Relaxed structures: Pbcm CaNb2O4(100) on F-43m InP(100)

1 cell of CaNb2O4(100) on 4 of InP(100), with [001] along [001]; the film is strained by +0.9% and −0.9% in the plane and +0.0% along its normal. The learned potential PET-MAD placed the film on the substrate, for up to three pairs of terminations. DFT then relaxed up to 6 Å on each side of the interface, with the rest of the substrate held and the rest of the film rigid, and the same atoms of each slab alone.

The interface (20 Ca, 32 In, 40 Nb, 80 O and 32 P atoms), relaxed in r2SCAN+rVV10:
204
Lattice="4.162 4.162 0 -8.3241 8.3241 0 0 0 64" pbc="T T F"
In -0.001 0.005 7.494
In -4.163 4.167 7.494
P 0.001 2.387 7.701
P 0.001 5.946 7.699
P -4.161 6.549 7.701
P -4.161 10.108 7.699
In -2.08 6.242 9.254
In 2.078 6.243 9.255
In -6.242 10.404 9.254
In -2.084 10.405 9.255
P -2.088 4.161 10.742
P 2.088 4.16 10.742
P -6.25 8.323 10.742
P -2.074 8.322 10.742
In 0 0 12.206
In -4.162 4.162 12.206
In 0 4.162 12.206
In -4.162 8.324 12.206
P 0 2.081 13.677
P -4.162 6.243 13.677
P 0 6.243 13.677
P -4.162 10.405 13.677
In -2.081 2.081 15.149
In 2.081 2.081 15.149
In -6.243 6.243 15.149
In -2.081 6.243 15.149
P -2.081 4.162 16.62
P 2.081 4.162 16.62
P -6.243 8.324 16.62
P -2.081 8.324 16.62
In 0 0 18.092
In -4.162 4.162 18.092
In 0 4.162 18.092
In -4.162 8.324 18.092
P 0 2.081 19.563
P -4.162 6.243 19.563
P 0 6.243 19.563
P -4.162 10.405 19.563
In -2.081 2.081 21.035
In 2.081 2.081 21.035
In -6.243 6.243 21.035
In -2.081 6.243 21.035
P -2.081 4.162 22.506
P 2.081 4.162 22.506
P -6.243 8.324 22.506
P -2.081 8.324 22.506
In 0 0 23.978
In -4.162 4.162 23.978
In 0 4.162 23.978
In -4.162 8.324 23.978
P -0.131 2.115 25.41
P -4.007 10.39 25.358
P -4.154 6.238 25.536
P -0.098 6.256 25.508
In -6.202 10.341 26.505
In -2.196 2.275 26.986
In -2.095 10.167 27.056
In -2.112 6.347 27.175
P 2.643 4.079 28.017
P -6.352 8.474 28.173
In 0.295 3.976 28.777
P -2.133 4.176 28.753
P -2.079 8.337 28.795
In -4.415 7.069 29.793
Nb -6.151 10.313 29.953
Nb -4.104 12.34 29.965
O 0.171 1.851 30.733
O 2.264 3.948 30.842
O -4.249 10.502 30.802
O -6.341 8.41 30.91
Ca -2.838 9.217 32.101
Ca -1.15 3.177 32.193
Nb -7.242 9.316 32.446
Nb -5.192 11.423 32.465
O -3.188 3.194 33.248
O -1.106 5.275 33.237
O -2.957 7.17 33.241
O -0.895 0.927 33.26
O 1.144 2.97 33.26
O -5.037 5.08 33.252
O -5.273 9.474 33.281
O -3.22 11.509 33.282
Nb -3.044 5.15 33.975
Nb -1.029 7.293 33.983
Ca 1.082 5.148 34.143
Ca -5.17 7.301 34.124
Nb -8.298 8.304 34.968
Nb -6.22 10.386 34.969
O -3.957 6.058 35.632
O -0.132 6.39 35.645
O -2.183 4.283 35.679
O -1.908 8.168 35.678
O 0.178 1.911 35.814
O 2.223 4.029 35.778
O -6.329 8.42 35.772
O -4.288 10.539 35.814
Nb -4.13 4.144 36.501
Nb -2.049 6.226 36.502
Ca -1.039 3.14 37.292
Ca -3.059 9.315 37.289
Nb 3.119 3.143 37.449
Nb -7.215 9.31 37.449
O -5.046 5.108 38.198
O -1.086 5.306 38.204
O -3.011 7.149 38.2
O 0.951 7.345 38.204
O -0.885 0.948 38.289
O 1.153 2.989 38.289
O -5.248 9.465 38.292
O -3.211 11.506 38.293
Nb -3.053 5.148 39.045
Nb -1.044 7.304 39.044
Ca 1.103 5.153 39.203
Ca -5.203 7.3 39.203
Nb -8.291 8.308 39.992
Nb -6.209 10.389 39.992
O -2.163 4.265 40.729
O -3.979 6.078 40.694
O -0.117 6.376 40.7
O -1.932 8.191 40.725
O 0.184 1.918 40.842
O 2.231 4.028 40.811
O -6.324 8.425 40.816
O -4.278 10.539 40.843
Nb -4.13 4.144 41.549
Nb -2.049 6.226 41.549
Ca -1.039 3.14 42.34
Ca -3.059 9.315 42.337
Nb 3.119 3.143 42.497
Nb -7.215 9.31 42.496
O -5.046 5.108 43.245
O -3.011 7.149 43.248
O -0.885 0.948 43.337
O 1.153 2.989 43.337
O -1.086 5.306 43.251
O 0.951 7.345 43.251
O -5.248 9.465 43.34
O -3.211 11.506 43.34
Nb -3.053 5.148 44.092
Nb -1.044 7.304 44.092
Ca -5.203 7.3 44.25
Ca 1.103 5.153 44.25
Nb -8.291 8.308 45.04
Nb -6.209 10.389 45.039
O -3.979 6.078 45.741
O -0.117 6.376 45.747
O -2.163 4.265 45.776
O -1.932 8.191 45.772
O 0.184 1.918 45.889
O 2.231 4.028 45.859
O -6.324 8.425 45.864
O -4.278 10.539 45.891
Nb -4.13 4.144 46.596
Nb -2.049 6.226 46.597
Ca -1.039 3.14 47.387
Ca -3.059 9.315 47.384
Nb 3.119 3.143 47.544
Nb -7.215 9.31 47.544
O -5.046 5.108 48.293
O -1.086 5.306 48.299
O -3.011 7.149 48.295
O 0.951 7.345 48.299
O -0.885 0.948 48.385
O 1.153 2.989 48.384
O -5.248 9.465 48.387
O -3.211 11.506 48.388
Nb -3.053 5.148 49.14
Nb -1.044 7.304 49.139
Ca 1.103 5.153 49.297
Ca -5.203 7.3 49.297
Nb -8.291 8.308 50.087
Nb -6.209 10.389 50.086
O -2.162 4.263 50.813
O -3.978 6.079 50.8
O -0.114 6.376 50.802
O -1.929 8.193 50.812
O 0.189 1.912 50.926
O 2.241 4.02 50.913
O -6.333 8.434 50.916
O -4.28 10.545 50.927
Nb -4.128 4.146 51.633
Nb -2.047 6.227 51.633
Ca -1.03 3.132 52.426
Ca -3.064 9.328 52.423
Nb 3.121 3.14 52.575
Nb -7.215 9.315 52.576
O -0.903 0.935 53.342
O 1.165 2.999 53.343
O -7.356 7.356 53.342
O -5.257 9.453 53.341
O -5.04 5.101 53.353
O -1.092 5.316 53.356
O -2.997 7.143 53.353
O 0.95 7.358 53.356
Ca 1.157 5.103 54.245
Nb -3.061 5.166 54.175
Ca -5.249 7.349 54.239
Nb -1.027 7.294 54.175
O -2.174 4.283 55.919
O -4.027 6.136 55.897
O -0.061 6.33 55.895
O -1.91 8.181 55.919
Nb -4.124 4.152 56.541
Nb -2.044 6.232 56.541

The strained slab of Pbcm CaNb2O4(100) alone (20 Ca, 40 Nb and 80 O atoms), relaxed in r2SCAN+rVV10:
140
Lattice="4.162 4.162 0 -8.3241 8.3241 0 0 0 40.32" pbc="T T F"
Nb -8.295 8.349 6.896
Nb -6.214 10.43 6.896
O 0.142 1.992 7.644
O 2.255 4.041 7.578
O -6.36 8.495 7.579
O -4.247 10.544 7.645
Ca -1.069 3.202 9.222
Ca -3.039 9.333 9.221
Nb 3.122 3.174 9.287
Nb -7.229 9.363 9.287
O -0.889 0.988 10.136
O 1.146 3.024 10.137
O -3.204 3.247 10.107
O -5.066 5.126 10.106
O -1.114 5.336 10.107
O -2.994 7.198 10.106
O -7.379 7.386 10.137
O -5.252 9.513 10.137
Nb -3.064 5.196 10.85
Nb -1.045 7.339 10.85
Ca 1.093 5.203 11.024
Ca -5.201 7.334 11.023
Nb -8.296 8.35 11.825
Nb -6.216 10.431 11.826
O -2.19 4.322 12.54
O -3.969 6.101 12.507
O -0.141 6.435 12.508
O -1.92 8.214 12.54
O 2.224 4.072 12.64
O -6.331 8.464 12.64
O 0.178 1.956 12.674
O -4.285 10.582 12.674
Nb -4.136 4.187 13.367
Nb -2.055 6.268 13.368
Ca -1.045 3.182 14.158
Ca -3.065 9.357 14.156
Nb 3.113 3.185 14.316
Nb -7.221 9.352 14.315
O -3.216 3.225 15.07
O -5.052 5.15 15.064
O -1.092 5.348 15.07
O -3.017 7.191 15.066
O -0.89 0.99 15.156
O 1.147 3.031 15.155
O -7.379 7.386 15.159
O -5.254 9.508 15.158
Nb -3.059 5.19 15.911
Nb -1.049 7.346 15.911
Ca 1.097 5.195 16.069
Ca -5.208 7.342 16.069
Nb 0.027 0.027 16.858
Nb -6.215 10.431 16.858
O -2.168 4.308 17.595
O -3.985 6.12 17.56
O -0.123 6.418 17.566
O -1.938 8.233 17.591
O 0.178 1.961 17.708
O 2.225 4.07 17.677
O -6.33 8.468 17.682
O -4.284 10.581 17.709
Nb -4.136 4.187 18.415
Nb -2.055 6.268 18.415
Ca -1.045 3.182 19.206
Ca -3.065 9.357 19.203
Nb 3.113 3.185 19.363
Nb -7.221 9.352 19.362
O -3.216 3.225 20.117
O -5.052 5.15 20.112
O -1.092 5.348 20.117
O -3.017 7.191 20.114
O -0.89 0.99 20.203
O 1.147 3.031 20.203
O -7.379 7.386 20.207
O -5.254 9.508 20.206
Nb -3.059 5.19 20.958
Nb -1.049 7.346 20.958
Ca 1.097 5.195 21.116
Ca -5.208 7.342 21.116
Nb 0.027 0.027 21.906
Nb -6.215 10.431 21.905
O -2.168 4.308 22.642
O -3.985 6.12 22.607
O -0.123 6.418 22.614
O -1.938 8.233 22.639
O 2.225 4.07 22.725
O -6.33 8.468 22.73
O 0.178 1.961 22.756
O -4.284 10.581 22.757
Nb -4.136 4.187 23.462
Nb -2.055 6.268 23.463
Ca -1.045 3.182 24.253
Ca -3.065 9.357 24.25
Nb 3.113 3.185 24.41
Nb -7.221 9.352 24.41
O -3.216 3.225 25.165
O -5.052 5.15 25.159
O -1.092 5.348 25.165
O -3.017 7.191 25.161
O -0.89 0.99 25.251
O 1.147 3.031 25.25
O -7.379 7.386 25.254
O -5.254 9.508 25.253
Nb -3.059 5.19 26.006
Nb -1.049 7.346 26.006
Ca 1.097 5.195 26.164
Ca -5.208 7.342 26.164
Nb 0.027 0.027 26.953
Nb -6.215 10.431 26.953
O -2.168 4.305 27.68
O -3.984 6.121 27.666
O -0.12 6.419 27.668
O -1.935 8.235 27.678
O 0.183 1.955 27.792
O 2.235 4.062 27.779
O -6.339 8.476 27.782
O -4.286 10.588 27.793
Nb -4.134 4.188 28.499
Nb -2.053 6.269 28.499
Ca -1.035 3.174 29.292
Ca -3.07 9.371 29.289
Nb 3.116 3.183 29.441
Nb -7.221 9.357 29.442
O -0.909 0.978 30.208
O 1.159 3.042 30.209
O -3.218 3.238 30.222
O -5.045 5.143 30.22
O -1.098 5.358 30.222
O -3.003 7.186 30.219
O -7.362 7.398 30.208
O -5.263 9.495 30.207
Nb -3.066 5.208 31.041
Nb -1.033 7.336 31.041
Ca 1.152 5.145 31.111
Ca -5.255 7.392 31.105
O -2.18 4.325 32.785
O -4.033 6.178 32.763
O -0.066 6.372 32.761
O -1.916 8.223 32.785
Nb -4.13 4.194 33.407
Nb -2.05 6.275 33.407

The interface (20 Ca, 32 In, 40 Nb, 80 O and 32 P atoms), relaxed in r2SCAN+rVV10:
204
Lattice="4.162 4.162 0 -8.3241 8.3241 0 0 0 64" pbc="T T F"
In -0.001 0.005 7.424
In -4.163 4.167 7.424
P 0.001 2.387 7.631
P 0.001 5.946 7.629
P -4.161 6.549 7.631
P -4.161 10.108 7.629
In -2.08 6.242 9.184
In 2.078 6.243 9.185
In -6.242 10.404 9.184
In -2.084 10.405 9.185
P -2.088 4.161 10.672
P 2.088 4.16 10.673
P -6.25 8.323 10.672
P -2.074 8.322 10.673
In 0 0 12.136
In -4.162 4.162 12.136
In 0 4.162 12.136
In -4.162 8.324 12.136
P 0 2.081 13.607
P -4.162 6.243 13.607
P 0 6.243 13.607
P -4.162 10.405 13.607
In -2.081 2.081 15.079
In 2.081 2.081 15.079
In -6.243 6.243 15.079
In -2.081 6.243 15.079
P -2.081 4.162 16.55
P 2.081 4.162 16.55
P -6.243 8.324 16.55
P -2.081 8.324 16.55
In 0 0 18.022
In -4.162 4.162 18.022
In 0 4.162 18.022
In -4.162 8.324 18.022
P 0 2.081 19.493
P -4.162 6.243 19.493
P 0 6.243 19.493
P -4.162 10.405 19.493
In -2.081 2.081 20.965
In 2.081 2.081 20.965
In -6.243 6.243 20.965
In -2.081 6.243 20.965
P -2.081 4.162 22.436
P 2.081 4.162 22.436
P -6.243 8.324 22.436
P -2.081 8.324 22.436
In 0 0 23.908
In -4.162 4.162 23.908
In 0 4.162 23.908
In -4.162 8.324 23.908
P 0.154 6.222 25.305
P 0.001 2.089 25.441
P -4.27 6.272 25.379
P -4.27 10.41 25.396
In -2.005 6.061 26.513
In -2.252 10.53 26.905
In 2.048 2.154 27.035
In 2.091 6.068 26.988
P -1.556 8.197 27.982
P -2.269 4.263 28.259
In -3.974 7.845 28.448
P 2.251 4.173 28.631
P -6.352 8.343 28.59
In 0.043 3.225 29.669
Nb -2.156 6.128 30.022
Nb -0.113 8.246 30.034
O -0.203 6.368 30.812
O -4.129 6.012 30.86
O -2.108 8.084 30.935
O -2.363 4.204 30.994
Ca 2.016 6.091 31.735
Ca -4.36 8.207 31.822
Nb -1.166 7.207 32.547
Nb -3.251 5.123 32.553
O 1.081 2.908 33.325
O 3.154 4.977 33.293
O -3.134 7.088 33.349
O 0.788 7.317 33.337
O -5.466 9.439 33.284
O -3.375 11.521 33.323
O -1.321 5.292 33.385
O -1.011 9.125 33.389
Nb 0.923 0.968 34.003
Nb 3.009 3.048 34.006
Ca -0.07 4.04 34.837
Ca -2.252 10.375 34.85
Nb -2.234 6.199 35.035
Nb -0.09 8.212 35.032
O -0.018 1.867 35.745
O 2.103 3.987 35.748
O -6.461 8.389 35.746
O -4.419 10.428 35.748
O -2.284 4.207 35.86
O -4.199 6.044 35.863
O -0.242 6.249 35.863
O -2.08 8.165 35.864
Nb 1.926 2.043 36.597
Nb -4.245 12.373 36.597
Ca 1.929 6.201 36.755
Ca -4.252 8.216 36.755
Nb -3.239 5.128 37.544
Nb -1.159 7.21 37.544
O 3.153 4.979 38.246
O 1.038 2.93 38.277
O -5.471 9.439 38.252
O -3.355 11.491 38.281
O -1.308 5.278 38.395
O -3.123 7.091 38.364
O 0.808 7.327 38.368
O -1.008 9.144 38.394
Nb 0.921 0.965 39.101
Nb 3.002 3.046 39.101
Ca -0.09 4.054 39.889
Ca -2.231 10.365 39.892
Nb -2.235 6.206 40.049
Nb -0.083 8.211 40.048
O -0.041 1.888 40.8
O 2.086 4.009 40.798
O -6.44 8.37 40.804
O -4.403 10.408 40.803
O -2.278 4.205 40.892
O -4.202 6.052 40.889
O -0.241 6.245 40.893
O -2.077 8.173 40.889
Nb 1.926 2.043 41.644
Nb -4.245 12.373 41.645
Ca 1.929 6.201 41.802
Ca -4.252 8.216 41.802
Nb -3.239 5.128 42.591
Nb -1.159 7.21 42.592
O 1.038 2.93 43.325
O 3.153 4.979 43.294
O -5.471 9.439 43.3
O -3.355 11.491 43.329
O -1.308 5.278 43.443
O -3.123 7.091 43.411
O 0.808 7.327 43.416
O -1.008 9.144 43.442
Nb 0.921 0.965 44.149
Nb 3.002 3.046 44.148
Ca -0.09 4.054 44.937
Ca -2.231 10.365 44.939
Nb -2.235 6.206 45.097
Nb -0.083 8.211 45.096
O -0.041 1.888 45.847
O 2.086 4.009 45.845
O -2.278 4.205 45.939
O -4.202 6.052 45.937
O -0.241 6.245 45.94
O -2.077 8.173 45.937
O -6.44 8.37 45.851
O -4.403 10.408 45.851
Nb 1.926 2.043 46.692
Nb -4.245 12.373 46.692
Ca 1.929 6.201 46.85
Ca -4.252 8.216 46.85
Nb -3.239 5.128 47.639
Nb -1.159 7.21 47.639
O 3.153 4.979 48.341
O -5.471 9.439 48.347
O 1.038 2.93 48.372
O -3.355 11.491 48.376
O -1.308 5.278 48.49
O -3.123 7.091 48.459
O 0.808 7.327 48.464
O -1.008 9.144 48.489
Nb 0.921 0.965 49.196
Nb 3.002 3.046 49.196
Ca -0.09 4.054 49.984
Ca -2.231 10.365 49.987
Nb -2.235 6.206 50.144
Nb -0.083 8.211 50.143
O -0.035 1.891 50.885
O 2.081 4.006 50.883
O -6.441 8.369 50.887
O -4.395 10.415 50.887
O -2.291 4.217 50.995
O -4.187 6.041 50.995
O -0.244 6.262 50.995
O -2.072 8.158 50.995
Nb 1.935 2.037 51.71
Nb -4.25 12.384 51.71
Ca 1.921 6.211 51.894
Ca -4.239 8.211 51.894
Nb -3.243 5.126 52.7
Nb -1.162 7.207 52.701
O 1.054 2.925 53.394
O 3.159 4.981 53.384
O -1.304 5.266 53.445
O -3.105 7.066 53.422
O 0.778 7.343 53.42
O -5.469 9.445 53.387
O -3.362 11.504 53.396
O -1.018 9.145 53.451
Nb 0.926 0.972 54.203
Nb 3.009 3.052 54.203
Ca -0.113 4.093 54.866
Ca -2.191 10.342 54.87
O 0.016 1.962 55.955
O 2.024 3.97 55.953
O -6.483 8.314 55.956
O -4.325 10.466 55.955
Nb 4.011 4.133 56.607
Nb -6.318 10.306 56.605

The strained slab of Pbcm CaNb2O4(100) alone (20 Ca, 40 Nb and 80 O atoms), relaxed in r2SCAN+rVV10:
140
Lattice="4.162 4.162 0 -8.3241 8.3241 0 0 0 40.32" pbc="T T F"
Nb -2.163 6.136 6.905
Nb -0.143 8.279 6.905
O -2.334 4.154 7.636
O -4.134 6.1 7.637
O -0.179 6.308 7.637
O -2.126 8.107 7.637
Ca 1.952 6.187 8.663
Ca -4.256 8.23 8.664
Nb -3.234 5.127 9.328
Nb -1.153 7.207 9.328
O 3.153 4.976 10.049
O 1.061 2.905 10.097
O -3.106 7.079 10.145
O 0.799 7.336 10.145
O -5.464 9.431 10.05
O -3.374 11.502 10.098
O -1.31 5.282 10.172
O -0.997 9.132 10.171
Nb 0.925 0.962 10.803
Nb 3.006 3.042 10.803
Ca -0.062 4.032 11.641
Ca -2.249 10.38 11.641
Nb -2.222 6.194 11.824
Nb -0.086 8.22 11.824
O -0.019 1.864 12.532
O 2.104 3.989 12.531
O -6.454 8.384 12.532
O -4.415 10.422 12.532
O -2.28 4.206 12.646
O -4.19 6.045 12.646
O -0.235 6.252 12.647
O -2.074 8.161 12.647
Nb 1.93 2.04 13.386
Nb -4.241 12.371 13.386
Ca 1.933 6.199 13.544
Ca -4.248 8.214 13.544
Nb -3.235 5.125 14.333
Nb -1.155 7.207 14.334
O 3.157 4.977 15.035
O -5.467 9.437 15.042
O 1.041 2.928 15.067
O -3.351 11.488 15.07
O -1.305 5.276 15.185
O -3.119 7.089 15.153
O 0.812 7.324 15.158
O -1.004 9.141 15.184
Nb 0.924 0.963 15.891
Nb 3.005 3.043 15.89
Ca -0.086 4.052 16.678
Ca -2.228 10.363 16.681
Nb -2.231 6.204 16.838
Nb -0.079 8.209 16.838
O -0.037 1.886 17.589
O 2.089 4.007 17.587
O -6.436 8.367 17.593
O -4.399 10.405 17.593
O -2.274 4.202 17.681
O -4.198 6.05 17.678
O -0.237 6.243 17.682
O -2.073 8.171 17.679
Nb 1.93 2.04 18.434
Nb -4.241 12.371 18.434
Ca 1.933 6.199 18.592
Ca -4.248 8.214 18.592
Nb -3.235 5.125 19.381
Nb -1.155 7.207 19.381
O 1.041 2.928 20.114
O 3.157 4.977 20.083
O -5.467 9.437 20.089
O -3.351 11.488 20.118
O -1.305 5.276 20.232
O -3.119 7.089 20.2
O 0.812 7.324 20.205
O -1.004 9.141 20.231
Nb 0.924 0.963 20.938
Nb 3.005 3.043 20.938
Ca -0.086 4.052 21.726
Ca -2.228 10.363 21.729
Nb -2.231 6.204 21.886
Nb -0.079 8.209 21.885
O -0.037 1.886 22.637
O 2.089 4.007 22.635
O -6.436 8.367 22.64
O -4.399 10.405 22.64
O -2.274 4.202 22.729
O -4.198 6.05 22.726
O -0.237 6.243 22.73
O -2.073 8.171 22.726
Nb 1.93 2.04 23.481
Nb -4.241 12.371 23.481
Ca 1.933 6.199 23.639
Ca -4.248 8.214 23.639
Nb -3.235 5.125 24.428
Nb -1.155 7.207 24.429
O 3.157 4.977 25.13
O -5.467 9.437 25.137
O 1.041 2.928 25.162
O -3.119 7.089 25.248
O -3.351 11.488 25.165
O -1.305 5.276 25.28
O 0.812 7.324 25.253
O -1.004 9.141 25.279
Nb 0.924 0.963 25.986
Nb 3.005 3.043 25.985
Ca -0.086 4.052 26.773
Ca -2.228 10.363 26.776
Nb -2.231 6.204 26.933
Nb -0.079 8.209 26.933
O -0.031 1.889 27.674
O 2.085 4.004 27.673
O -6.437 8.367 27.676
O -4.391 10.413 27.676
O -2.287 4.215 27.785
O -4.184 6.039 27.784
O -0.241 6.26 27.784
O -2.068 8.155 27.784
Nb 1.938 2.034 28.499
Nb -4.246 12.382 28.499
Ca 1.925 6.209 28.683
Ca -4.235 8.209 28.684
Nb -3.239 5.123 29.489
Nb -1.158 7.204 29.49
O 1.058 2.923 30.183
O 3.163 4.979 30.174
O -1.3 5.264 30.235
O -3.101 7.064 30.211
O 0.782 7.341 30.21
O -1.014 9.142 30.24
O -5.465 9.442 30.176
O -3.359 11.502 30.185
Nb 0.93 0.969 30.992
Nb 3.012 3.049 30.992
Ca -0.109 4.091 31.656
Ca -2.187 10.34 31.659
O 0.02 1.96 32.744
O 2.027 3.968 32.742
O -6.479 8.312 32.745
O -4.321 10.463 32.745
Nb 4.015 4.13 33.396
Nb -6.314 10.304 33.394

The interface (20 Ca, 32 In, 40 Nb, 80 O and 32 P atoms), relaxed in r2SCAN+rVV10:
204
Lattice="4.162 4.162 0 -8.3241 8.3241 0 0 0 64.8" pbc="T T F"
P 0.004 6.188 6.66
P -4.158 10.35 6.66
In -1.606 6.25 8.483
In 1.603 6.253 8.493
In -5.768 10.412 8.483
In -2.56 10.415 8.493
P -2.086 4.17 9.894
P 2.081 4.167 9.891
P -6.248 8.332 9.894
P -2.081 8.329 9.891
In -0.003 0.025 11.39
In -0.002 4.137 11.385
In -4.165 4.187 11.39
In -4.164 8.3 11.385
P 0 2.081 12.854
P -4.162 6.243 12.854
P 0 6.243 12.854
P -4.162 10.405 12.854
In -2.081 2.081 14.325
In 2.081 2.081 14.325
In -6.243 6.243 14.325
In -2.081 6.243 14.325
P -2.081 4.162 15.797
P 2.081 4.162 15.797
P -6.243 8.324 15.797
P -2.081 8.324 15.797
In 0 0 17.268
In -4.162 4.162 17.268
In 0 4.162 17.268
In -4.162 8.324 17.268
P 0 2.081 18.74
P -4.162 6.243 18.74
P 0 6.243 18.74
P -4.162 10.405 18.74
In -2.081 2.081 20.211
In 2.081 2.081 20.211
In -6.243 6.243 20.211
In -2.081 6.243 20.211
P -2.081 4.162 21.683
P 2.081 4.162 21.683
P -6.243 8.324 21.683
P -2.081 8.324 21.683
In 0 0 23.154
In -4.162 4.162 23.154
In 0 4.162 23.154
In -4.162 8.324 23.154
P 0 2.081 24.626
P -4.162 6.243 24.626
P 0 6.243 24.626
P -4.162 10.405 24.626
In -6.244 6.34 26.046
In -2.099 6.093 26.111
In 2.093 6.194 26.085
In 2.088 2.163 26.157
P -2.022 8.358 27.378
P -2.104 4.019 27.621
P -6.443 8.362 27.647
P 1.954 4.229 27.708
In -4.163 8.098 28.611
In -0.147 7.712 28.976
In -0.223 0.8 29.106
In -0.154 4.461 29.4
P -3.412 6.088 29.789
P 0.39 2.383 30.833
Nb -1.528 6.605 31.515
Nb -3.574 4.522 31.648
O 0.414 6.742 32.309
O -1.66 4.647 32.364
O -1.346 8.489 32.413
O -3.385 6.428 32.53
Ca -0.291 3.156 33.596
Ca -2.587 9.698 33.948
Nb -0.392 7.523 34.042
Nb -2.503 5.493 34.076
O -0.314 1.169 34.844
O 1.766 3.251 34.837
O -2.578 3.496 34.849
O -4.482 5.322 34.9
O -0.529 5.559 34.851
O -2.351 7.461 34.905
O -6.757 7.632 34.861
O -4.683 9.706 34.861
Nb -6.697 9.646 35.581
Nb -4.552 11.66 35.584
Ca 1.643 5.457 35.721
Ca -4.556 7.512 35.769
Nb -3.518 4.4 36.573
Nb -1.436 6.488 36.575
O 2.877 4.236 37.246
O -5.783 8.735 37.245
O 0.768 2.185 37.286
O -3.667 10.782 37.282
O -1.593 4.558 37.42
O -3.406 6.369 37.384
O 0.527 6.597 37.379
O -1.288 8.416 37.419
Nb -7.691 8.565 38.107
Nb -5.61 10.646 38.107
Ca -0.377 3.33 38.895
Ca -2.519 9.641 38.898
Nb -2.523 5.482 39.055
Nb -0.37 7.488 39.054
O -0.328 1.164 39.806
O 1.798 3.286 39.804
O -6.728 7.646 39.81
O -4.69 9.684 39.809
O -2.566 3.481 39.898
O -4.489 5.328 39.895
O -0.529 5.521 39.899
O -2.364 7.449 39.895
Nb -6.685 9.643 40.65
Nb -4.533 11.649 40.65
Ca 1.642 5.477 40.808
Ca -4.539 7.492 40.808
Nb -3.527 4.404 41.597
Nb -1.446 6.486 41.598
O 0.75 2.206 42.331
O 2.866 4.256 42.299
O -5.759 8.716 42.306
O -3.642 10.767 42.334
O -1.596 4.554 42.449
O -3.411 6.368 42.417
O 0.52 6.603 42.422
O -1.296 8.42 42.448
Nb -7.691 8.565 43.155
Nb -5.61 10.646 43.154
Ca -0.377 3.33 43.943
Ca -2.519 9.641 43.945
Nb -2.523 5.482 44.102
Nb -0.37 7.488 44.102
O -0.328 1.164 44.853
O 1.798 3.286 44.851
O -2.566 3.481 44.945
O -4.489 5.328 44.942
O -0.529 5.521 44.946
O -2.364 7.449 44.943
O -6.728 7.646 44.857
O -4.69 9.684 44.857
Nb -6.685 9.643 45.698
Nb -4.533 11.649 45.698
Ca 1.642 5.477 45.856
Ca -4.539 7.492 45.856
Nb -3.527 4.404 46.645
Nb -1.446 6.486 46.645
O 2.866 4.256 47.347
O 0.75 2.206 47.378
O -5.759 8.716 47.353
O -3.642 10.767 47.382
O -1.596 4.554 47.496
O -3.411 6.368 47.464
O 0.52 6.603 47.469
O -1.296 8.42 47.495
Nb -7.691 8.565 48.202
Nb -5.61 10.646 48.202
Ca -0.377 3.33 48.99
Ca -2.519 9.641 48.993
Nb -0.37 7.488 49.149
Nb -2.523 5.482 49.15
O -0.328 1.164 49.901
O 1.798 3.286 49.899
O -6.728 7.646 49.904
O -4.69 9.684 49.904
O -2.566 3.481 49.993
O -4.489 5.328 49.99
O -0.529 5.521 49.994
O -2.364 7.449 49.99
Nb -6.685 9.643 50.745
Nb -4.533 11.649 50.745
Ca 1.642 5.477 50.903
Ca -4.539 7.492 50.903
Nb -3.527 4.404 51.692
Nb -1.446 6.486 51.693
O 0.753 2.209 52.418
O 2.866 4.256 52.405
O -5.756 8.716 52.407
O -3.642 10.764 52.419
O -1.598 4.561 52.532
O -3.401 6.359 52.519
O 0.511 6.612 52.522
O -1.29 8.414 52.532
Nb -7.689 8.566 53.238
Nb -5.608 10.647 53.238
Ca -0.382 3.344 54.029
Ca -2.509 9.633 54.032
Nb -2.52 5.48 54.181
Nb -0.371 7.492 54.182
O -2.575 3.468 54.947
O -4.477 5.339 54.949
O -0.512 5.533 54.947
O -2.383 7.437 54.948
O -0.315 1.159 54.959
O 1.805 3.278 54.959
O -6.733 7.655 54.961
O -4.692 9.697 54.961
Ca 1.595 5.527 55.845
Nb -6.668 9.633 55.781
Nb -4.54 11.667 55.781
Ca -4.484 7.442 55.851
O 0.772 2.197 57.524
O 2.817 4.313 57.502
O -5.702 8.669 57.5
O -3.654 10.785 57.525
Nb -7.686 8.572 58.146
Nb -5.604 10.654 58.146
